Relaxed surfaces of CdZn4S5 (P63mc)

Miller indices refer to the conventional cell with roughly a = 3.9 Å, c = 32.0 Å. A slab's termination, or an adsorbate's site, needn't be the most stable one. Unless it was free, the lattice is the bulk crystal's, which may come from another functional.

A (10-10) slab (8 Cd, 40 S and 32 Zn atoms), relaxed in r2SCAN:
80
Lattice="3.8635 0 0 0 31.9694 0 0 0 25.5328" pbc="T T F"
S 1.932 14.889 6.652
S 1.932 2.685 7.001
S 1.932 27.778 7.116
S 1.932 8.839 7.158
S 1.932 21.573 7.24
Cd 1.932 0.31 7.373
Zn 1.932 12.923 7.671
Zn 1.932 6.727 7.776
Zn 1.932 25.692 7.819
Cd 0 15.776 7.947
Zn 1.932 19.472 7.897
S 0 30.869 8.006
Zn 0 3.237 8.158
Zn 0 28.463 8.182
S 0 5.625 8.339
Zn 0 9.473 8.261
Zn 0 22.22 8.335
S 0 11.86 8.364
S 0 24.608 8.414
S 0 18.352 8.461
S 0 2.444 10.412
S 0 14.917 10.374
Cd 0 31.861 10.364
S 0 8.72 10.542
S 0 27.786 10.497
Zn 0 6.38 10.59
Zn 0 12.603 10.618
S 0 21.517 10.619
Zn 0 25.444 10.638
Zn 0 19.178 10.714
Zn 1.932 3.198 11.512
S 1.932 5.553 11.618
Zn 1.932 9.475 11.626
Cd 1.932 15.882 11.632
Zn 1.932 28.532 11.593
S 1.932 30.866 11.596
S 1.932 11.824 11.697
Zn 1.932 22.296 11.688
S 1.932 24.652 11.697
S 1.932 18.417 11.789
S 1.932 2.433 13.744
Zn 1.932 6.311 13.845
S 1.932 8.667 13.836
S 1.932 27.809 13.836
Zn 1.932 12.548 13.94
S 1.932 14.881 13.937
S 1.932 21.537 13.914
Zn 1.932 25.46 13.907
Cd 1.932 31.867 13.901
Zn 1.932 19.182 14.02
Zn 0 3.193 14.819
S 0 5.532 14.914
Zn 0 9.46 14.895
Zn 0 22.365 14.943
Zn 0 28.588 14.915
S 0 11.802 15.036
S 0 24.705 14.991
S 0 18.429 15.121
Cd 0 15.876 15.168
S 0 30.902 15.159
S 0 2.367 17.072
S 0 8.624 17.119
Zn 0 6.235 17.198
S 0 21.61 17.194
S 0 27.844 17.168
Zn 0 25.457 17.271
Zn 0 12.479 17.35
Zn 0 19.222 17.375
S 0 14.885 17.527
Zn 1.932 3.487 17.636
Cd 0 31.761 17.586
Zn 1.932 9.707 17.714
Zn 1.932 22.712 17.757
Zn 1.932 28.908 17.862
Cd 1.932 16.295 18.16
S 1.932 5.588 18.293
S 1.932 11.794 18.417
S 1.932 24.824 18.375
S 1.932 18.669 18.532
S 1.932 30.874 18.881

A (11-20) slab (12 Cd, 60 S and 48 Zn atoms), relaxed in r2SCAN:
120
Lattice="6.6917 0 0 0 31.9694 0 0 0 24.0386" pbc="T T F"
S 2.059 14.851 6.697
S 4.632 30.836 6.697
S 2.152 2.526 7.116
S 4.54 18.511 7.116
S 4.502 5.618 7.184
S 2.143 8.704 7.176
S 4.491 11.805 7.155
S 2.19 21.603 7.184
S 4.548 24.689 7.176
S 2.201 27.789 7.155
Cd 2.625 0.128 7.305
Cd 4.067 16.113 7.305
Zn 2.527 12.829 7.581
Zn 4.164 28.814 7.581
Zn 4.095 3.485 7.72
Zn 2.545 6.575 7.736
Zn 4.088 9.681 7.728
Zn 2.596 19.47 7.72
Zn 4.147 22.56 7.736
Zn 2.603 25.665 7.728
Cd 1.11 15.842 8.806
Cd 5.581 31.827 8.806
S 5.49 14.906 8.973
S 1.201 30.891 8.973
S 5.551 2.414 9.144
Zn 1.094 3.185 9.07
Zn 5.56 6.342 9.103
Zn 1.1 9.477 9.084
S 1.105 11.838 9.127
Zn 5.549 12.559 9.061
S 1.141 18.399 9.144
Zn 5.597 19.169 9.07
Zn 1.132 22.327 9.103
Zn 5.591 25.461 9.084
S 5.586 27.822 9.127
Zn 1.143 28.544 9.061
S 1.084 5.55 9.184
S 5.569 8.697 9.19
S 5.607 21.535 9.184
S 1.123 24.681 9.19
S 2.171 14.909 10.926
S 4.52 30.894 10.926
S 2.208 2.447 11.036
S 4.437 5.555 11.044
S 2.219 8.692 11.038
S 4.455 11.827 11.049
S 4.484 18.432 11.036
S 2.255 21.54 11.044
S 4.473 24.677 11.038
S 2.237 27.811 11.049
Zn 4.444 3.2 11.095
Zn 2.209 6.336 11.106
Zn 4.446 9.475 11.114
Zn 2.217 12.58 11.075
Cd 4.485 15.89 11.066
Zn 2.248 19.185 11.095
Zn 4.482 22.321 11.106
Zn 2.245 25.46 11.114
Zn 4.475 28.565 11.075
Cd 2.207 31.875 11.066
Zn 1.098 3.2 12.944
Zn 5.555 6.336 12.933
Zn 1.1 9.475 12.925
Zn 5.593 19.185 12.944
Zn 1.137 22.321 12.933
Zn 5.591 25.46 12.925
S 5.553 2.447 13.003
S 1.091 5.555 12.994
S 5.565 8.692 13
S 1.109 11.827 12.99
Zn 5.563 12.58 12.963
Cd 1.139 15.89 12.973
S 1.138 18.432 13.003
S 5.601 21.54 12.994
S 1.127 24.677 13
S 5.583 27.811 12.99
Zn 1.129 28.565 12.963
Cd 5.553 31.875 12.973
S 5.517 14.909 13.113
S 1.174 30.894 13.113
S 2.223 8.697 14.848
S 4.469 24.681 14.848
S 2.205 2.414 14.895
S 4.43 5.55 14.855
Zn 2.214 6.342 14.935
S 4.451 11.838 14.912
S 4.487 18.399 14.895
S 2.261 21.535 14.855
Zn 4.478 22.327 14.935
S 2.241 27.822 14.912
Zn 4.44 3.185 14.969
Zn 4.446 9.477 14.955
Zn 2.203 12.559 14.977
Zn 2.252 19.169 14.969
Zn 2.245 25.461 14.955
Zn 4.489 28.544 14.977
S 2.144 14.906 15.066
S 4.547 30.891 15.066
Cd 4.456 15.842 15.233
Cd 2.235 31.827 15.233
Zn 0.75 3.485 16.319
Zn 5.891 6.575 16.302
Zn 0.742 9.681 16.31
Zn 5.942 19.47 16.319
Zn 0.801 22.56 16.302
Zn 5.949 25.665 16.31
Zn 5.873 12.829 16.458
Zn 0.818 28.814 16.458
Cd 5.971 0.128 16.734
Cd 0.721 16.113 16.734
S 5.498 2.526 16.923
S 1.156 5.618 16.855
S 5.489 8.704 16.863
S 1.145 11.805 16.884
S 1.194 18.511 16.923
S 5.536 21.603 16.855
S 1.203 24.689 16.863
S 5.547 27.789 16.884
S 5.405 14.851 17.342
S 1.287 30.836 17.342

A (21-30) slab (18 Cd, 90 S and 72 Zn atoms), relaxed in r2SCAN:
180
Lattice="10.2218 0 0 0 31.9694 0 0 0 24.9185" pbc="T T F"
S 2.142 14.859 6.671
S 2.131 2.551 7.087
S 2.115 8.75 7.172
S 2.148 21.579 7.224
S 2.172 27.786 7.16
S 4.629 30.835 7.168
Cd 2.561 0.16 7.355
S 4.424 5.64 7.602
S 4.428 11.826 7.613
Zn 2.425 12.857 7.65
S 4.462 18.491 7.612
S 4.465 24.663 7.628
Cd 3.963 16.09 7.73
Zn 2.416 6.629 7.783
Zn 2.448 19.459 7.841
Zn 2.471 25.675 7.806
Zn 3.923 3.503 8.045
S 8.566 14.868 7.95
Zn 4.016 28.807 7.951
Zn 3.922 9.701 8.093
Zn 3.966 22.535 8.124
S 8.688 2.603 8.274
S 8.71 8.755 8.382
S 8.745 21.584 8.426
S 8.743 27.796 8.369
Cd 0.609 15.758 8.457
S 0.776 30.876 8.612
Cd 8.925 0.238 8.688
Zn 0.647 3.167 8.777
Zn 0.642 9.442 8.824
Zn 0.678 28.49 8.787
S 0.721 5.56 8.925
S 0.729 11.837 8.891
Zn 8.898 12.875 8.885
Zn 0.678 22.256 8.881
Zn 8.929 6.639 8.996
S 0.755 18.347 8.961
S 0.761 24.637 8.968
Zn 8.962 25.697 9.025
Zn 8.982 19.477 9.052
Cd 5.161 31.851 9.404
S 5.091 14.912 9.618
S 5.113 2.435 9.699
Zn 5.109 6.365 9.68
Zn 5.11 12.576 9.681
Zn 5.148 19.169 9.711
Zn 5.143 25.451 9.684
S 5.146 27.81 9.716
S 5.123 8.713 9.787
S 5.157 21.53 9.812
Cd 7.411 15.857 9.916
Zn 7.346 3.222 10.032
Zn 7.359 9.478 10.087
Zn 7.382 22.304 10.126
Zn 7.387 28.531 10.066
S 7.37 30.879 10.07
S 7.28 5.578 10.166
S 7.306 11.833 10.172
S 7.335 18.402 10.217
S 7.31 24.661 10.209
S 1.416 14.912 10.772
S 1.442 2.427 10.91
Cd 1.451 31.838 10.893
Zn 1.47 6.342 11.044
S 1.459 8.695 10.964
Zn 1.471 12.588 11.028
S 1.49 21.521 11.011
S 1.472 27.806 10.96
Zn 1.505 19.168 11.101
Zn 1.5 25.455 11.077
S 3.731 30.881 11.272
Zn 3.626 3.185 11.388
S 3.649 5.545 11.372
Zn 3.631 9.473 11.448
S 3.657 11.826 11.418
Cd 3.653 15.871 11.436
S 3.696 18.416 11.442
S 3.684 24.663 11.403
Zn 3.667 28.547 11.4
Zn 3.668 22.304 11.469
S 8.014 2.445 12.173
S 8.028 8.69 12.224
S 7.995 14.905 12.197
S 8.033 27.806 12.235
Zn 8.005 6.335 12.278
Zn 8.018 12.574 12.297
Zn 8.036 19.177 12.346
S 8.056 21.533 12.263
Zn 8.029 25.455 12.313
Cd 7.984 31.874 12.304
Zn 10.217 3.193 12.573
Zn 0.002 9.47 12.606
Cd 0.047 15.889 12.614
Zn 0.027 22.319 12.64
Zn 0.013 28.558 12.622
S 10.197 5.548 12.655
S 10.22 11.821 12.683
S 0.018 18.43 12.745
S 0.003 24.675 12.694
S 0.036 30.89 12.721
Zn 4.364 6.319 13.449
S 4.336 2.431 13.477
S 4.348 8.679 13.515
Zn 4.365 12.562 13.519
Zn 4.405 19.17 13.531
S 4.382 21.53 13.546
Zn 4.401 25.457 13.471
S 4.375 27.81 13.501
Cd 4.378 31.855 13.482
S 4.3 14.897 13.646
Zn 6.526 3.183 13.818
Zn 6.532 9.47 13.841
S 6.542 5.536 13.907
Zn 6.561 22.326 13.874
Zn 6.561 28.572 13.891
S 6.559 11.821 13.959
Cd 6.58 15.853 14.025
S 6.59 18.411 14.009
S 6.573 24.68 13.954
S 6.616 30.897 14.146
S 0.696 2.417 14.702
S 0.721 8.676 14.71
S 0.726 27.817 14.747
Zn 0.649 6.319 14.792
S 0.661 14.894 14.849
S 0.751 21.562 14.753
Zn 0.673 25.462 14.832
Zn 0.645 12.546 14.853
Zn 0.686 19.207 14.887
Cd 0.62 31.842 15.003
S 2.874 5.545 15.107
S 2.909 24.698 15.132
Zn 2.884 3.184 15.207
Zn 2.888 9.466 15.234
S 2.885 11.825 15.203
S 2.918 18.42 15.22
Zn 2.923 22.35 15.238
Zn 2.921 28.561 15.237
S 2.94 30.897 15.301
Cd 2.87 15.866 15.514
Zn 9.271 3.492 15.866
Zn 9.291 9.712 15.893
Zn 9.325 22.624 15.923
S 7.277 2.362 15.957
Zn 7.353 6.272 16.038
S 7.27 8.652 15.95
S 7.311 21.545 15.994
S 7.302 27.821 16.027
Zn 9.355 28.86 16.033
Zn 7.354 12.506 16.132
Zn 7.384 19.152 16.141
Zn 7.389 25.426 16.095
Cd 9.328 16.223 16.23
S 7.256 14.891 16.306
S 9.508 5.599 16.492
S 9.51 11.811 16.55
S 9.543 24.74 16.537
Cd 7.423 31.743 16.462
S 9.565 18.587 16.644
Zn 4.066 6.55 16.795
Zn 4.109 25.685 16.826
Zn 4.109 19.488 16.873
Zn 4.015 12.822 16.968
S 9.687 30.853 16.968
Zn 5.583 3.474 17.077
Zn 5.56 9.69 17.112
Zn 5.615 22.613 17.135
Cd 4.068 0.106 17.189
S 3.57 2.506 17.307
S 3.566 8.678 17.291
S 3.608 21.625 17.317
S 3.604 27.81 17.305
Zn 5.606 28.842 17.269
Cd 5.471 16.145 17.563
S 5.884 5.595 17.695
S 5.916 24.735 17.746
S 5.859 11.802 17.758
S 3.403 14.851 17.75
S 5.901 18.535 17.831
S 5.889 30.844 18.247

A (11-21) slab (12 Cd, 60 S and 48 Zn atoms), relaxed in r2SCAN with the first 44 atoms held:
120
Lattice="6.6917 0 0 3.3459 32.0278 0 0 0 25.7968" pbc="T T F"
S 5.576 14.518 10.828
Cd 7.807 15.605 10.894
S 7.807 18.128 11.046
Zn 5.576 18.89 11.092
S 5.576 21.221 11.233
Zn 7.807 21.98 11.279
S 7.807 24.311 11.42
Zn 5.576 25.071 11.466
S 5.576 27.403 11.607
Zn 7.807 28.154 11.652
S 7.807 30.474 11.792
Cd 5.576 31.561 11.858
S 2.231 2.056 12.011
Zn 4.461 2.818 12.057
S 4.461 5.149 12.197
Zn 2.231 5.908 12.243
S 2.231 8.239 12.384
Zn 4.461 8.999 12.43
S 4.461 11.331 12.571
Zn 2.231 12.082 12.616
S 2.231 14.402 12.757
Cd 4.461 15.489 12.822
S 4.461 18.012 12.975
Zn 2.231 18.773 13.021
S 2.231 21.104 13.162
Zn 4.461 21.863 13.207
S 4.461 24.195 13.348
Zn 8.922 24.955 13.394
S 8.922 27.286 13.535
Zn 4.461 28.038 13.58
S 4.461 30.358 13.721
Cd 8.922 31.444 13.786
S 5.576 1.939 13.939
Zn 1.115 2.701 13.985
S 1.115 5.032 14.126
Zn 5.576 5.791 14.171
S 5.576 8.123 14.312
Zn 1.115 8.883 14.358
S 7.807 11.214 14.499
Zn 5.576 11.966 14.545
S 5.576 14.285 14.685
Cd 7.807 15.372 14.75
S 7.807 17.895 14.903
Zn 5.576 18.657 14.949
S 7.815 18.1 7.216
S 5.513 21.445 7.368
S 7.87 24.562 7.547
S 7.973 30.729 7.502
Zn 6.063 19.276 7.694
S 5.526 27.664 7.721
Zn 7.458 22.385 7.956
S 2.15 2.311 8.085
Zn 5.924 25.495 8.14
Cd 5.934 31.921 8.128
Zn 7.494 28.637 8.206
S 4.523 5.368 8.334
S 2.166 8.467 8.517
Zn 4.105 3.204 8.739
S 4.514 11.588 8.709
S 2.074 14.698 8.677
Zn 2.572 6.305 8.924
Zn 2.163 18.935 8.977
Zn 4.103 9.435 9.105
Cd 4.197 15.818 9.128
Zn 2.575 12.618 9.243
S 4.447 18.271 9.153
Zn 4.45 22.05 9.303
S 2.232 21.303 9.355
S 4.444 24.419 9.532
Zn 8.914 25.19 9.499
S 8.926 27.564 9.684
Zn 4.487 28.284 9.682
S 4.527 30.643 9.748
Cd 8.874 31.51 9.717
S 5.558 2.063 10.111
Zn 1.098 2.842 10.072
S 1.101 5.207 10.314
Zn 5.579 5.999 10.28
S 5.589 8.34 10.497
Zn 1.121 9.122 10.462
Zn 5.588 12.205 10.647
S 7.818 11.455 10.669
S 5.604 20.987 15.065
Zn 7.841 21.733 15.154
S 7.793 24.085 15.258
Zn 5.562 24.857 15.34
S 5.586 27.225 15.472
Zn 7.842 27.943 15.541
S 2.215 1.735 15.838
S 7.871 30.289 15.779
Zn 4.453 2.493 15.95
Cd 5.526 31.149 15.892
S 4.441 4.885 16.022
Zn 2.213 5.631 16.126
S 2.228 8.007 16.233
Zn 4.468 8.704 16.3
S 4.388 11.068 16.38
Zn 2.192 11.856 16.44
Zn 2.645 18.774 16.379
Zn 4.135 21.908 16.568
S 2.349 14.211 16.697
Cd 4.641 15.342 16.826
Zn 9.274 25.008 16.75
S 4.606 17.813 16.906
S 2.201 20.868 17.036
Zn 4.156 28.126 17.059
S 4.532 24.005 17.232
Zn 0.76 2.697 17.33
S 8.878 27.102 17.431
Zn 5.911 5.798 17.528
Cd 9.282 31.371 17.525
Zn 7.446 8.928 17.715
S 5.496 1.738 17.874
S 1.17 4.802 18.007
Zn 5.643 11.942 18.021
S 4.631 30.116 18.012
S 5.51 7.914 18.204
S 7.745 11.099 18.353
Cd 7.538 14.194 18.516
S 5.242 13.964 19.012
